Relaxed structures: Fm-3m Al(110) on P42/mnm GeO2(110)

3 cells of Al(110) on 2 of GeO2(110), with [1-10] along [001]; the film is strained by +4.3% and +2.2% in the plane and −2.1% along its normal. The learned potential PET-MAD placed the film on the substrate, for up to three pairs of terminations. DFT then relaxed up to 6 Å on each side of the interface, with the rest of the substrate held and the rest of the film rigid, and the same atoms of each slab alone.

The interface (Al27Ge24O48), relaxed in r2SCAN+rVV10:
99
Lattice="2.8753 0 0 0 12.4438 0 0 0 44.8" pbc="T T F"
O 2.872 0.003 7.125
O 2.872 6.225 7.125
O 1.437 1.957 8.223
O 1.436 4.259 8.214
Ge 1.435 6.22 8.2
O 1.437 8.179 8.223
O 1.436 10.481 8.214
Ge 1.435 12.442 8.2
Ge 2.874 3.109 8.51
Ge 2.874 9.331 8.51
O 0 6.217 9.565
O 0 12.438 9.565
O 2.875 3.111 10.307
O 2.875 9.333 10.307
Ge 2.875 -0.001 11.437
Ge 2.875 6.221 11.437
O 1.437 1.223 11.491
Ge 1.437 3.11 11.546
O 1.438 4.997 11.495
O 1.437 7.445 11.491
Ge 1.437 9.332 11.546
O 1.438 11.219 11.495
O 0 3.111 12.703
O 0 9.333 12.703
O 0 0 13.393
O 0 6.222 13.393
Ge 1.438 0 14.603
O 1.438 1.901 14.603
Ge 0 3.111 14.603
O 1.438 4.321 14.603
Ge 1.438 6.222 14.603
O 1.438 8.123 14.603
Ge 0 9.333 14.603
O 1.438 10.543 14.603
O 0 0 15.814
O 0 6.222 15.814
O 0 3.111 16.504
O 0 9.333 16.504
Ge 0 0 17.715
O 1.438 1.21 17.715
Ge 1.438 3.111 17.715
O 1.438 5.012 17.715
Ge 0 6.222 17.715
O 1.438 7.432 17.715
Ge 1.438 9.333 17.715
O 1.438 11.234 17.715
O 0 3.111 18.925
O 0 9.333 18.925
O 0 0 19.615
O 0 6.222 19.615
Ge 1.438 0.004 20.771
O 1.44 1.878 20.814
Ge 0.002 3.113 20.824
O 1.44 4.297 20.848
O 1.438 8.157 20.85
Ge 0 9.338 20.824
O 1.438 10.574 20.806
Ge 1.438 6.226 20.88
O 0 0 22.008
O 0 6.222 22.062
O 0.003 2.995 22.725
O 2.873 9.443 22.728
Ge 0 0 23.804
Ge 1.44 3.138 23.929
O 1.437 4.959 23.902
O 1.437 7.481 23.902
Ge 1.435 9.303 23.932
O 1.437 1.172 24.058
O 1.438 11.27 24.055
Ge 0 6.22 24.174
O 0.003 3.026 25.167
O 2.873 9.413 25.169
Al 0.001 2.274 26.83
Al 0 6.222 26.778
Al 2.875 10.169 26.831
Al 1.438 0 27.837
Al 1.438 4.223 28.184
Al 1.438 8.222 28.184
Al 0.001 2.072 29.56
Al 0 6.223 29.6
Al 0.001 10.373 29.56
Al 1.438 0.001 30.817
Al 1.438 4.131 30.902
Al 1.438 8.314 30.902
Al 0.001 2.075 32.281
Al 0.001 6.222 32.281
Al 0.001 10.37 32.281
Al 1.437 -0.001 33.688
Al 1.437 4.147 33.688
Al 1.437 8.295 33.688
Al 2.874 2.074 35.009
Al 2.874 6.221 35.009
Al 2.874 10.369 35.009
Al 1.433 0 36.484
Al 1.433 4.148 36.484
Al 1.433 8.296 36.484
Al 2.871 2.073 37.719
Al 2.871 6.221 37.719
Al 2.871 10.369 37.719

The strained slab of Fm-3m Al(110) alone (Al27), relaxed in r2SCAN+rVV10:
27
Lattice="2.8753 0 0 0 12.4438 0 0 0 24" pbc="T T F"
Al 0.004 2.079 6.55
Al 0.005 6.226 6.552
Al 0.004 10.373 6.55
Al 1.441 0.004 7.796
Al 1.443 4.152 7.797
Al 1.443 8.3 7.797
Al 0.005 2.079 9.268
Al 0.005 6.227 9.269
Al 0.005 10.375 9.269
Al 1.443 0.005 10.566
Al 1.443 4.153 10.566
Al 1.443 8.301 10.566
Al 0.007 2.079 11.992
Al 0.007 6.227 11.992
Al 0.007 10.375 11.992
Al 1.443 0.003 13.398
Al 1.443 4.151 13.398
Al 1.443 8.299 13.398
Al 0.004 2.078 14.72
Al 0.004 6.226 14.72
Al 0.004 10.374 14.72
Al 1.439 0.005 16.195
Al 1.439 4.153 16.195
Al 1.439 8.3 16.195
Al 0.002 2.077 17.429
Al 0.002 6.225 17.429
Al 0.002 10.373 17.429
